Relaxed structures: GaSb/AlAs0.0625Sb0.9375 on AlP0.0625Sb0.9375(001)

Each layer is strained to the substrate's lattice, and an alloy is one quasirandom cell.

Bulk AlAs0.0625Sb0.9375, strained in its (001) plane (AlAs0.0625Sb0.9375), relaxed in r2SCAN+rVV10:
{"group": "P-4m2", "cell": {"a": 8.656, "c": 12.291}, "sites": [["Al", "4j", 0, 0.2377, 0.1177], ["Al", "4j", 0, 0.25, 0.6253], ["Al", "4k", 0.2482, 0.5, 0.3727], ["Al", "4k", 0.2493, 0.5, 0.8751], ["As", "1a", 0, 0, 0], ["Sb", "1b", 0.5, 0.5, 0], ["Sb", "1c", 0.5, 0.5, 0.5], ["Sb", "1d", 0, 0, 0.5], ["Sb", "2g", 0, 0.5, 0.0007], ["Sb", "2g", 0, 0.5, 0.4999], ["Sb", "8l", 0.2474, 0.248, 0.2475]]}

A superlattice of the two layers (24 Al, 2 As, 24 Ga and 46 Sb atoms), relaxed in r2SCAN:
96
Lattice="8.6564 0 0 0 8.6564 0 0 0 36.7309" pbc="T T T"
Ga 0.021 4.328 0.73
Ga 4.307 4.328 0.73
Ga 0.002 0 0.761
Ga 4.326 0 0.761
Sb 6.492 4.328 2.243
Sb 2.164 0 2.288
Sb 6.492 0 2.28
Sb 2.164 4.328 2.282
Ga 2.164 2.165 3.807
Ga 6.492 2.169 3.796
Ga 2.164 6.492 3.807
Ga 6.492 6.487 3.796
Sb 4.33 2.167 5.331
Sb 8.654 2.167 5.331
Sb 4.33 6.489 5.331
Sb 8.654 6.489 5.331
Ga 4.33 0 6.858
Ga 8.654 0 6.858
Ga 4.329 4.328 6.862
Ga 8.655 4.328 6.862
Sb 2.164 0 8.388
Sb 6.492 0 8.389
Sb 2.164 4.328 8.388
Sb 6.492 4.328 8.389
Ga 2.164 2.166 9.919
Ga 6.492 2.165 9.916
Ga 2.164 6.491 9.919
Ga 6.492 6.492 9.916
Sb 4.331 2.166 11.446
Sb 8.654 2.166 11.446
Sb 4.331 6.49 11.446
Sb 8.654 6.49 11.446
Ga 0 0 12.971
Ga 4.328 0 12.971
Ga 4.333 4.328 12.981
Ga 8.652 4.328 12.981
Sb 2.164 0 14.491
Sb 6.492 0 14.496
Sb 2.164 4.328 14.495
Sb 6.492 4.328 14.531
Ga 6.492 2.143 16.048
Ga 2.164 2.162 16.017
Ga 2.164 6.494 16.017
Ga 6.492 6.513 16.048
Sb 0.019 2.14 17.564
Sb 4.309 2.14 17.564
Sb 0.019 6.516 17.564
Sb 4.309 6.516 17.564
Al 0.008 4.328 19.067
Al 4.32 4.328 19.067
Al 0.11 0 19.162
Al 4.218 0 19.162
As 2.164 0 20.611
Sb 6.492 0 20.596
Sb 2.164 4.328 20.613
Sb 6.492 4.328 20.604
Al 2.164 2.059 22.057
Al 6.492 2.158 22.143
Al 6.492 6.498 22.143
Al 2.164 6.598 22.057
Sb 0.021 2.148 23.653
Sb 4.307 2.148 23.653
Sb 0.021 6.509 23.653
Sb 4.307 6.509 23.653
Al 0 0 25.217
Al 4.328 0 25.217
Al 0.015 4.328 25.194
Al 4.313 4.328 25.194
Sb 2.164 0 26.759
Sb 6.492 0 26.76
Sb 2.164 4.328 26.758
Sb 6.492 4.328 26.759
Al 6.492 2.149 28.324
Al 2.164 2.164 28.301
Al 2.164 6.492 28.301
Al 6.492 6.508 28.324
Sb 0.017 2.143 29.864
Sb 4.312 2.143 29.864
Sb 0.017 6.514 29.864
Sb 4.312 6.514 29.864
Al 0.006 4.328 31.372
Al 4.322 4.328 31.372
Al 0.106 0 31.458
Al 4.223 0 31.458
As 2.164 0 32.902
Sb 6.492 0 32.898
Sb 2.164 4.328 32.918
Sb 6.492 4.328 32.91
Al 2.164 2.055 34.352
Al 6.492 2.156 34.446
Al 6.492 6.5 34.446
Al 2.164 6.602 34.352
Sb 0.024 2.144 35.944
Sb 4.304 2.144 35.944
Sb 0.024 6.513 35.944
Sb 4.304 6.513 35.944
